Relaxed structures: C2/m NbAs2(20-1) on Fm-3m Al(100)

3 cells of NbAs2(20-1) on 9 of Al(100), with [1-32] along [011]; the film is strained by +4.1% and −2.4% in the plane and −0.2% along its normal. The learned potential PET-MAD placed the film on the substrate, for up to three pairs of terminations. DFT then relaxed up to 6 Å on each side of the interface, with the rest of the substrate held and the rest of the film rigid, and the same atoms of each slab alone.

The interface (54 Al, 36 As and 18 Nb atoms), relaxed in r2SCAN+rVV10:
108
Lattice="-8.4381 0 0 -2.8127 -8.4381 0 0 0 38.4" pbc="T T F"
Al -9.847 -7.035 7.189
Al -7.034 -7.035 7.189
Al -4.221 -7.035 7.189
Al -7.034 -4.223 7.189
Al -4.221 -4.223 7.189
Al -1.409 -4.223 7.189
Al -7.034 -1.41 7.189
Al -4.221 -1.41 7.189
Al -1.409 -1.41 7.189
Al -8.441 -5.627 9.218
Al -5.628 -5.627 9.218
Al -2.815 -5.627 9.218
Al -8.441 -2.814 9.218
Al -5.628 -2.814 9.218
Al -2.815 -2.814 9.218
Al -5.628 -0.002 9.218
Al -2.815 -0.002 9.218
Al -0.003 -0.002 9.218
Al -9.845 -7.032 11.232
Al -7.032 -7.032 11.232
Al -4.219 -7.032 11.232
Al -7.032 -4.219 11.232
Al -4.219 -4.219 11.232
Al -1.407 -4.219 11.232
Al -7.032 -1.407 11.232
Al -4.219 -1.407 11.232
Al -1.407 -1.407 11.232
Al -5.618 -8.436 13.219
Al -8.435 -5.608 13.232
Al -5.632 -5.616 13.225
Al -2.801 -5.615 13.214
Al -8.439 -2.808 13.212
Al -5.62 -2.807 13.204
Al -2.816 -2.813 13.192
Al -8.437 -0.008 13.239
Al -5.634 -0.004 13.212
Al -9.835 -7.03 15.2
Al -7.06 -7.044 15.156
Al -4.194 -7.011 15.155
Al -7.012 -4.167 15.178
Al -4.172 -4.213 15.189
Al -1.416 -4.195 15.209
Al -1.44 -1.46 15.168
Al -7.006 -1.431 15.211
Al -4.242 -1.399 15.183
Al -0.035 -0.044 16.931
Al -5.626 -8.412 16.981
Al -5.629 -5.651 16.955
Al -8.402 -5.592 17.005
Al -5.523 -2.83 17.123
Al -8.456 -8.4 17.236
Al -2.76 -5.638 17.202
Al -8.453 -2.825 17.194
Al -2.889 -2.762 17.189
As -2.958 -8.156 19.318
As -4.858 -5.368 19.279
As -6.779 -2.559 19.284
As -3.574 -0.276 19.345
As -8.259 -5.912 19.439
As -1.646 -3.135 19.358
Nb -4.22 -2.815 20.046
Nb -2.353 -5.62 20.115
Nb -6.082 -0.003 20.118
Nb -4.707 -7.358 21.139
Nb -6.574 -4.536 21.157
Nb -8.456 -1.719 21.158
As -2.57 -1.509 21.726
As -7.241 -7.128 21.759
As -9.121 -4.312 21.762
As -10.598 -7.575 22.014
As -4.028 -4.756 21.995
As -5.894 -1.957 21.992
As -4.468 -7.138 23.87
As -6.344 -4.326 23.877
As -8.217 -1.512 23.873
As -7.811 -7.592 24.113
As -9.686 -4.779 24.113
As -3.123 -1.966 24.113
Nb -10.372 -7.36 24.708
Nb -3.809 -4.547 24.708
Nb -5.684 -1.734 24.708
Nb -6.128 -6.295 25.789
Nb -8.004 -3.482 25.789
Nb -1.441 -0.67 25.789
As -8.683 -6.072 26.385
As -2.12 -3.259 26.385
As -3.995 -0.446 26.385
As -3.573 -6.49 26.619
As -5.448 -3.677 26.619
As -7.323 -0.864 26.619
As -5.941 -6.087 28.471
As -7.816 -3.274 28.471
As -1.253 -0.461 28.471
As -9.255 -6.515 28.766
As -2.692 -3.702 28.766
As -4.568 -0.889 28.766
Nb -3.387 -6.285 29.337
Nb -5.262 -3.473 29.337
Nb -7.137 -0.66 29.337
Nb -5.702 -8.014 30.363
Nb -7.577 -5.201 30.363
Nb -1.014 -2.389 30.363
As -8.241 -7.718 30.957
As -1.678 -4.905 30.957
As -3.554 -2.093 30.957
As -3.237 -8.295 31.219
As -5.112 -5.483 31.219
As -6.988 -2.67 31.219

The strained slab of C2/m NbAs2(20-1) alone (36 As and 18 Nb atoms), relaxed in r2SCAN+rVV10:
54
Lattice="-8.4381 0 0 -2.8127 -8.4381 0 0 0 25.6" pbc="T T F"
As -2.963 -8.131 6.789
As -4.838 -5.319 6.789
As -6.714 -2.506 6.789
As -8.287 -5.907 7.041
As -1.724 -3.094 7.041
As -3.599 -0.281 7.041
Nb -8.931 -8.413 7.673
Nb -2.368 -5.6 7.673
Nb -4.243 -2.788 7.673
Nb -4.686 -7.305 8.683
Nb -6.561 -4.492 8.683
Nb -8.436 -1.68 8.683
As -7.24 -7.09 9.241
As -9.116 -4.277 9.241
As -2.553 -1.465 9.241
As -10.597 -7.551 9.546
As -4.034 -4.738 9.546
As -5.909 -1.925 9.546
As -4.471 -7.098 11.411
As -6.347 -4.285 11.411
As -8.222 -1.473 11.411
As -7.814 -7.55 11.662
As -9.69 -4.738 11.662
As -3.127 -1.925 11.662
Nb -10.376 -7.318 12.257
Nb -3.813 -4.505 12.257
Nb -5.688 -1.693 12.257
Nb -6.132 -6.253 13.338
Nb -8.007 -3.441 13.338
Nb -1.444 -0.628 13.338
As -8.686 -6.03 13.934
As -2.123 -3.217 13.934
As -3.998 -0.405 13.934
As -3.576 -6.448 14.169
As -5.452 -3.636 14.169
As -7.327 -0.823 14.169
As -5.944 -6.045 16.02
As -7.819 -3.232 16.02
As -1.256 -0.42 16.02
As -9.259 -6.473 16.315
As -2.696 -3.661 16.315
As -4.571 -0.848 16.315
Nb -3.39 -6.244 16.886
Nb -5.266 -3.431 16.886
Nb -7.141 -0.619 16.886
Nb -5.706 -7.973 17.912
Nb -7.581 -5.16 17.912
Nb -1.018 -2.347 17.912
As -8.245 -7.677 18.506
As -1.682 -4.864 18.506
As -3.557 -2.051 18.506
As -3.241 -8.254 18.768
As -5.116 -5.441 18.768
As -6.991 -2.628 18.768
